Relaxed surfaces of MnSc2O4 (Fd-3m)

Miller indices refer to the conventional cell with roughly a = 8.8 Å. A slab's termination, or an adsorbate's site, needn't be the most stable one. Unless it was free, the lattice is the bulk crystal's, which may come from another functional.

A (100) slab (12 Mn, 48 O and 24 Sc atoms), relaxed in r2SCAN with the first 30 atoms held:
84
Lattice="6.2369 0 0 0 12.4789 0 0 0 28.1332" pbc="T T F"
Mn 3.118 4.678 11.861
Mn 3.118 10.918 11.861
O 0 0.139 12.864
O 0 2.985 12.865
O 0 6.378 12.864
O 0 9.224 12.865
Sc 1.559 1.561 12.961
Sc 4.678 1.561 12.961
Sc 1.559 7.801 12.961
Sc 4.678 7.801 12.961
O 3.118 0.137 13.058
O 3.118 2.984 13.058
O 3.118 6.377 13.058
O 3.118 9.223 13.058
Mn 0 4.684 14.062
Mn 0 10.923 14.062
O 1.695 1.56 15.071
O 4.542 1.56 15.071
O 1.695 7.799 15.071
O 4.542 7.799 15.071
Sc 3.118 0 15.167
Sc 3.118 3.12 15.167
Sc 3.118 6.239 15.167
Sc 3.118 9.359 15.167
O 1.695 4.679 15.263
O 4.542 4.679 15.263
O 1.695 10.919 15.263
O 4.542 10.919 15.263
Mn 0 1.556 16.272
Mn 0 7.795 16.272
Mn 0 1.563 8.122
O 3.118 3.311 8.497
O 3.118 6.071 8.531
O 3.118 9.534 8.526
O 3.118 12.294 8.501
O 0 3.329 8.577
O 0 12.275 8.576
Sc 1.638 4.755 8.658
Sc 4.599 4.755 8.658
O 0 5.957 8.705
O 0 9.647 8.705
Sc 1.638 10.849 8.658
Sc 4.599 10.849 8.658
Mn 3.118 1.565 9.496
Mn 3.118 7.805 9.558
O 1.429 4.668 10.691
O 4.807 4.668 10.691
Sc 0 6.286 10.705
Sc 0 9.317 10.706
O 1.43 10.935 10.691
O 4.807 10.935 10.691
O 1.397 1.562 10.807
O 4.84 1.562 10.807
Sc 0 3.156 10.812
Sc 0 12.447 10.811
O 1.43 7.802 10.854
O 4.807 7.802 10.854
O 3.118 3.351 17.308
O 3.118 6.139 17.276
O 3.118 9.457 17.277
O 3.118 12.245 17.309
O 0 3.252 17.42
Sc 1.57 4.726 17.363
Sc 4.667 4.726 17.363
Sc 1.57 10.87 17.363
Sc 4.667 10.87 17.363
O 0 12.343 17.422
O 0 6.13 17.5
O 0 9.465 17.498
Mn 3.118 7.798 18.631
Sc 0 0.069 19.424
Mn 3.118 0.107 19.386
Sc 0 3.046 19.422
Mn 3.118 3.012 19.386
O 1.4 4.535 19.455
O 4.837 4.535 19.455
Sc 0 6.289 19.521
Sc 0 9.305 19.519
O 1.4 11.059 19.456
O 4.837 11.059 19.456
O 1.337 7.797 19.632
O 4.9 7.797 19.632
O 1.506 1.558 19.693
O 4.731 1.558 19.693

A (111) slab (8 Mn, 32 O and 16 Sc atoms), relaxed in r2SCAN:
56
Lattice="6.2369 0 0 0 10.8026 0 0 0 25.0911" pbc="T T F"
Sc 0 8.979 7.612
Mn 0 1.831 8.505
O 1.399 8.224 8.646
O 4.838 8.224 8.646
O 0 10.598 8.614
O 1.621 2.713 8.841
O 4.616 2.713 8.841
Mn 3.118 7.223 8.845
O 3.118 5.369 8.88
O 0 5.477 8.979
O 3.118 10.738 8.992
Sc 3.118 1.837 9.843
Sc 1.56 4.477 9.85
Sc 4.677 4.477 9.85
Sc 0 7.132 10.078
Sc 1.593 9.964 10.051
Sc 4.644 9.964 10.051
O 3.118 3.588 11.025
O 0 9.024 11.054
O 1.669 0.805 11.237
O 4.567 0.805 11.237
O 0 3.777 11.223
O 1.443 6.279 11.226
O 4.794 6.279 11.226
O 3.118 9.107 11.191
Mn 0 1.87 11.945
Mn 3.118 7.149 12.078
Sc 3.118 0 12.545
Sc 0 5.401 12.546
Mn 3.118 3.654 13.013
Mn 0 8.932 13.145
O 3.118 1.694 13.899
O 1.443 4.524 13.865
O 4.794 4.524 13.865
O 0 7.026 13.869
O 1.67 9.997 13.853
O 4.567 9.997 13.853
O 0 1.778 14.037
O 3.118 7.214 14.066
Sc 1.593 0.838 15.038
Sc 4.644 0.838 15.038
Sc 0 3.67 15.013
Sc 1.56 6.326 15.242
Sc 4.677 6.326 15.242
Sc 3.118 8.965 15.248
O 3.118 0.065 16.098
O 0 5.325 16.112
Mn 3.118 3.58 16.248
O 3.118 5.434 16.211
O 1.621 8.09 16.251
O 4.616 8.09 16.251
O 1.399 2.579 16.445
O 4.838 2.579 16.445
O 0 0.203 16.475
Mn 0 8.97 16.586
Sc 0 1.821 17.478

A (100) slab (12 Mn, 48 O and 24 Sc atoms), relaxed in r2SCAN with the first 28 atoms held:
84
Lattice="6.2369 0 0 0 12.4789 0 0 0 27.1242" pbc="T T F"
O 1.423 4.677 11.861
O 4.814 4.677 11.861
O 1.423 10.917 11.861
O 4.814 10.917 11.861
Sc 0 3.117 11.957
Sc 0 6.237 11.957
Sc 0 9.357 11.957
Sc 0 12.476 11.957
O 1.423 1.557 12.053
O 4.814 1.557 12.053
O 1.423 7.797 12.053
O 4.814 7.797 12.053
Mn 3.118 4.673 13.062
Mn 3.118 10.912 13.062
O 0 0.134 14.066
O 0 2.98 14.067
O 0 6.373 14.066
O 0 9.219 14.067
Sc 1.559 1.556 14.163
Sc 4.678 1.556 14.163
Sc 1.559 7.795 14.163
Sc 4.678 7.795 14.163
O 3.118 0.132 14.259
O 3.118 2.979 14.26
O 3.118 6.372 14.259
O 3.118 9.218 14.26
Mn 0 4.679 15.263
Mn 0 10.918 15.263
Sc 3.118 0.015 7.702
O 1.716 1.56 7.724
O 4.521 1.56 7.724
Sc 3.118 3.106 7.701
O 1.806 4.68 7.72
O 4.431 4.68 7.72
Sc 3.118 6.254 7.702
O 1.716 7.8 7.724
O 4.521 7.8 7.724
Sc 3.118 9.345 7.701
O 1.806 10.919 7.72
O 4.431 10.919 7.72
Mn 0 1.561 8.531
Mn 0 7.8 8.531
O 3.118 3.272 9.735
Sc 1.533 4.679 9.692
Sc 4.704 4.679 9.692
O 3.118 6.087 9.736
O 3.118 9.512 9.735
Sc 1.533 10.919 9.692
Sc 4.704 10.919 9.692
O 3.118 12.327 9.736
O 0 3.204 9.855
O 0 6.152 9.856
O 0 9.444 9.855
O 0 12.392 9.856
Mn 3.118 1.561 10.817
Mn 3.118 7.801 10.817
O 1.711 1.555 16.321
O 4.526 1.555 16.321
Sc 3.118 3.113 16.316
Sc 3.118 6.236 16.315
O 1.711 7.794 16.321
O 4.526 7.794 16.321
Sc 3.118 9.352 16.316
Sc 3.118 12.476 16.315
O 1.701 4.675 16.477
O 4.535 4.675 16.477
O 1.701 10.914 16.477
O 4.535 10.914 16.477
Mn 0 1.551 17.573
Mn 0 7.791 17.573
Sc 1.464 4.674 18.492
Sc 4.773 4.674 18.492
Sc 1.464 10.913 18.492
Sc 4.773 10.913 18.492
O 0 3.299 18.607
O 3.118 3.344 18.557
O 0 6.048 18.611
O 3.118 6.004 18.557
O 0 9.539 18.607
O 3.118 9.583 18.557
O 3.118 12.243 18.557
O 0 12.287 18.611
Mn 3.118 1.554 19.062
Mn 3.118 7.793 19.062

A (311) slab (8 Mn, 32 O and 16 Sc atoms), relaxed in r2SCAN with the first 22 atoms held:
56
Lattice="6.2369 0 0 3.1185 10.3489 0 0 0 25.5379" pbc="T T F"
Sc 3.118 2.822 10.861
Sc 4.678 7.997 10.861
Sc 7.796 7.997 10.861
Mn 6.237 0.936 11.194
O 6.237 9.326 11.381
O 1.695 4.192 11.613
O 4.542 4.192 11.613
O 3.118 9.242 11.555
Sc 3.118 5.644 12.191
O 3.118 2.047 12.827
O 4.542 7.096 12.769
O 7.932 7.096 12.769
O 6.237 1.963 13.001
Mn 3.118 0.003 13.188
Sc 1.559 3.292 13.521
Sc 4.678 3.292 13.521
Sc 3.118 8.466 13.521
Mn 6.237 6.581 13.854
O 3.118 4.621 14.041
O 6.237 4.537 14.215
O 4.542 9.836 14.273
O 7.932 9.836 14.273
O 4.758 6.362 7.415
O 6.252 1.16 7.567
O 3.12 1.15 7.774
Sc 6.038 7.468 8.206
Mn 3.081 9.698 8.248
Sc 1.513 2.341 8.274
Sc 4.736 2.32 8.252
O 6.228 3.631 8.775
Mn 3.729 5.496 8.755
O 7.628 8.831 8.834
O 3.131 3.62 8.867
O 4.808 8.909 8.914
Sc 3.134 0.021 9.46
O 1.691 1.441 10.096
O 4.561 1.434 10.09
O 6.213 6.732 10.069
O 3.13 6.684 10.313
Mn 6.253 4.644 10.523
Sc 6.181 0.892 14.934
O 1.395 2.392 15.397
O 4.807 2.426 15.428
O 3.215 7.672 15.455
O 6.269 7.549 15.684
Mn 3.266 5.654 15.965
Mn 3.089 1.673 16.146
Sc 6.236 3.844 16.148
Sc 4.767 9.015 16.094
Sc 7.862 8.931 16.458
O 3.225 10.202 16.624
O 6.266 10.202 16.695
O 1.523 4.988 16.781
O 4.975 5.157 16.949
Sc 6.575 6.425 17.379
O 7.629 7.848 18.041

A (210) slab (24 Mn, 96 O and 48 Sc atoms), relaxed in r2SCAN with the first 58 atoms held:
168
Lattice="10.8085 0 0 3.5989 16.1041 0 0 0 26.7342" pbc="T T F"
Mn 4.501 0.806 11.395
Mn 11.705 8.858 11.395
O 6.306 5.128 11.758
O 11.868 5.198 11.843
O 13.509 13.18 11.758
O 8.263 13.25 11.843
O 2.545 1.243 11.93
Sc 1.802 3.22 11.887
Sc 7.207 3.22 11.887
O 9.749 9.295 11.93
Sc 3.602 11.272 11.887
Sc 9.006 11.272 11.887
O 8.108 1.313 12.016
O 4.503 9.365 12.016
Mn 9.912 5.635 12.379
Mn 6.307 13.687 12.379
O 3.525 4.096 12.744
O 10.728 12.148 12.744
O 0.08 0.14 12.83
O 7.284 8.192 12.83
Sc 9.909 2.013 12.873
O 8.929 3.885 12.916
Sc 2.702 6.039 12.873
Sc 6.304 10.065 12.873
O 5.324 11.937 12.916
Sc 9.906 14.091 12.873
O 1.879 7.981 13.002
O 9.083 16.034 13.002
Mn 6.301 6.442 13.367
Mn 13.504 14.494 13.367
O 0.901 2.713 13.73
O 8.105 10.765 13.73
O 6.464 2.783 13.816
O 2.859 10.835 13.816
Sc 1.802 0.805 13.859
Sc 7.207 0.805 13.859
O 4.345 6.879 13.902
Sc 3.602 8.857 13.859
Sc 9.006 8.857 13.859
O 11.548 14.931 13.902
O 9.907 6.949 13.988
O 6.302 15.001 13.988
Mn 4.508 3.22 14.351
Mn 11.711 11.272 14.351
O 8.929 1.68 14.716
O 5.324 9.732 14.716
Sc 8.106 3.623 14.845
O 1.879 5.777 14.802
Sc 11.708 7.649 14.845
Sc 4.502 11.675 14.845
O 9.083 13.829 14.802
Sc 8.103 15.701 14.845
O 3.525 1.47 14.888
O 10.728 9.522 14.888
O 7.284 5.566 14.974
O 3.679 13.618 14.974
Mn 11.705 4.027 15.339
Mn 8.1 12.079 15.339
O 4.634 2.333 7.842
O 6.528 9.991 7.834
O 9.89 1.851 7.858
O 12.044 9.721 7.888
O 9.405 14.408 7.946
Sc 5.487 0.13 8.008
Mn 3.83 4.338 7.974
O 2.713 5.949 8.017
Sc 10.667 0.172 8.088
O 8.082 6.33 8.107
Sc 2.185 7.94 8.145
Sc 7.248 8.309 8.091
O 4.406 14.354 8.095
Mn 10.364 10.208 8.784
O 6.997 0.905 8.908
O 1.609 0.643 8.978
Sc 6.354 2.791 9.016
Sc 9.829 6.678 9.031
O 9.044 8.715 8.997
O 3.6 8.892 8.958
Sc 2.68 10.768 8.986
Sc 6.139 14.712 9.014
Mn 3.13 1.846 9.091
O 5.477 4.722 9.074
O 10.784 4.947 9.065
O 12.711 12.64 9.105
O 7.138 13.039 9.164
Mn 9.904 3.147 9.294
Mn 6.285 11.218 9.326
O 7.807 15.994 9.561
O 11.743 7.486 9.679
Sc 8.986 13.563 9.678
Sc 1.712 5.523 9.827
Sc 7.169 5.667 9.801
Sc 3.511 13.628 9.787
O 7.921 3.683 9.932
O 6.474 7.669 9.87
O 4.312 11.668 9.933
O 13.577 15.673 9.899
O 2.799 3.679 9.983
O 9.92 11.731 9.998
Mn 11.635 16.089 10.407
Mn 4.547 8.012 10.49
O 5.48 2.55 10.847
O 8.893 6.495 10.795
O 5.248 14.551 10.808
Sc 0.828 0.367 10.936
O 12.662 10.558 10.851
Sc 11.715 12.529 10.873
O 10.663 14.34 10.904
Sc 4.536 4.5 10.979
O 3.513 6.276 10.963
Sc 8.108 8.462 10.951
O 10.91 2.337 11.055
O 7.302 10.366 11.059
O 6.294 0.271 15.676
O 2.715 8.316 15.675
O 1.101 0.363 15.767
Sc 3.626 6.448 15.787
O 8.3 8.454 15.832
Sc 5.338 14.52 15.754
Sc 10.848 14.522 15.788
O 9.798 4.452 15.882
O 4.546 4.551 15.925
Sc 8.956 6.469 15.863
O 6.157 12.517 15.886
O 11.76 12.63 15.935
Mn 9.952 0.787 16.23
Mn 6.334 8.87 16.331
O 10.749 7.28 16.732
O 7.33 3.359 16.8
O 3.689 11.449 16.797
O 12.544 15.216 16.826
O 7.095 15.268 16.759
Sc 2.859 1.212 16.91
O 5.314 7.153 16.862
Sc 13.535 13.336 16.909
O 1.909 3.102 17.046
Sc 6.383 5.26 16.955
Sc 9.991 9.195 17.049
O 8.992 11.63 17.154
Mn 6.382 1.593 17.45
Mn 2.729 9.613 17.403
O 8.194 5.802 17.627
O 11.63 10.208 17.58
Mn 8.237 13.76 17.593
O 4.439 2.116 17.666
Sc 3.802 3.991 17.694
O 2.809 5.942 17.737
Sc 5.396 12.022 17.717
Sc 11.039 12.059 17.729
O 4.545 13.966 17.657
O 10.14 14.09 17.749
O 9.901 2.061 17.77
Sc 9.089 3.985 17.751
O 6.343 10.266 17.834
Mn 11.623 5.947 17.937
Sc 0.739 2.497 18.586
O 5.211 5.048 18.628
Sc 4.336 6.991 18.637
O 12.475 13.128 18.633
Sc 11.626 15.114 18.644
O 1.857 0.765 18.722
Sc 7.939 10.874 18.72
O 10.838 4.383 18.835
O 9.098 9.428 18.795
Mn 5.86 14.966 18.787
O 7.253 0.668 18.918
O 3.594 8.682 18.866
O 6.885 12.984 18.879

A (311) slab (16 Mn, 64 O and 32 Sc atoms), relaxed in r2SCAN:
112
Lattice="10.8085 0 0 -3.5989 11.9434 0 0 0 25.5379" pbc="T T F"
Sc 6.479 11.821 7.542
O -2.805 10.845 8.027
O 0.032 1.505 8.066
O -0.958 8.35 8.135
O 4.684 4.668 8.173
O -0.774 4.855 8.162
O 2.623 10.519 8.235
O 5.476 1.679 8.333
O 3.752 7.587 8.392
Mn 0.622 9.782 8.535
Sc 6.897 0.395 8.81
Sc 6.261 3.561 8.841
Mn 2.91 4.19 8.811
Sc -0.196 6.548 8.772
Sc 1.705 0.55 8.888
Sc 5.412 6.452 8.86
Sc 4.225 9.431 8.854
O 5.209 11.352 8.947
Mn 9.853 3.152 9.021
Mn -2.601 8.968 9.024
O 7.919 2.292 9.359
O 7.037 5.361 9.362
O 6.184 8.422 9.379
O 2.641 2.304 9.51
O -0.173 11.524 9.495
O 1.697 5.562 9.559
O 1.061 8.272 9.762
Sc 4.445 1.377 10.066
Sc 2.712 7.248 10.165
O 1.012 0.312 10.746
O 6.241 0.363 10.695
O 5.466 3.126 10.688
O 4.581 6.371 10.733
O -0.772 6.345 10.778
O 3.728 9.121 10.76
O 0.067 3.255 10.937
Mn 8.093 5.686 11.028
O -1.689 9.291 10.97
Mn 6.266 11.65 11.038
Sc 7.242 2.143 11.359
Sc 0.826 5.146 11.437
Sc 5.502 8.148 11.394
Sc 1.769 2.189 11.491
Sc 0.04 8.141 11.507
Sc -0.877 11.123 11.472
Mn 4.477 4.598 11.789
Mn 2.676 10.552 11.833
O 3.502 1.08 11.944
O 1.721 6.967 12.038
O 8.921 1.144 12.138
O 8.101 3.885 12.113
O 2.508 4.012 12.146
O 7.184 7.207 12.187
O 6.331 9.934 12.159
O 0.735 10.033 12.213
Sc 9.872 2.973 12.756
Sc -2.662 8.969 12.784
O 6.474 1.908 13.327
O 0.879 2.007 13.381
O 0.026 4.735 13.353
O 4.702 7.93 13.394
O -0.891 8.057 13.427
O -1.711 10.798 13.401
O 5.488 4.975 13.502
O 3.708 10.862 13.596
Mn 4.534 1.39 13.707
Mn 2.733 7.344 13.751
Sc 7.17 3.801 14.033
Sc 5.441 9.753 14.049
Sc 8.087 0.819 14.069
Sc 1.708 3.794 14.146
Sc 6.383 6.796 14.103
Sc -0.032 9.799 14.182
Mn 0.943 0.292 14.502
Mn -0.883 6.255 14.512
O 8.899 2.65 14.57
O 7.143 8.687 14.603
O 3.482 2.821 14.78
O 2.629 5.571 14.807
O 7.982 5.597 14.762
O 0.968 11.579 14.845
O 6.198 11.63 14.794
O 1.743 8.816 14.852
Sc 4.498 4.694 15.376
Sc 2.765 10.565 15.474
O 6.149 3.67 15.778
O 7.383 0.418 16.045
O 5.513 6.381 15.981
O 4.569 9.638 16.03
O 1.026 3.52 16.16
O 0.173 6.581 16.178
O -0.709 9.65 16.181
Mn 9.811 2.974 16.516
Mn -2.643 8.79 16.519
O 2 0.589 16.594
Sc 2.984 2.511 16.686
Sc 1.798 5.49 16.68
Mn 4.3 7.752 16.73
Sc 0.949 8.38 16.699
Sc 5.505 11.392 16.652
Sc 0.313 11.547 16.73
Sc 7.406 5.394 16.768
Mn 6.587 2.159 17.005
O 3.458 4.355 17.148
O 1.734 10.262 17.207
O 4.587 1.423 17.304
O 8.168 3.592 17.405
O 7.985 7.087 17.378
O 2.526 7.274 17.367
O 10.015 1.096 17.513
O 7.178 10.437 17.473
Sc 0.731 0.121 17.998
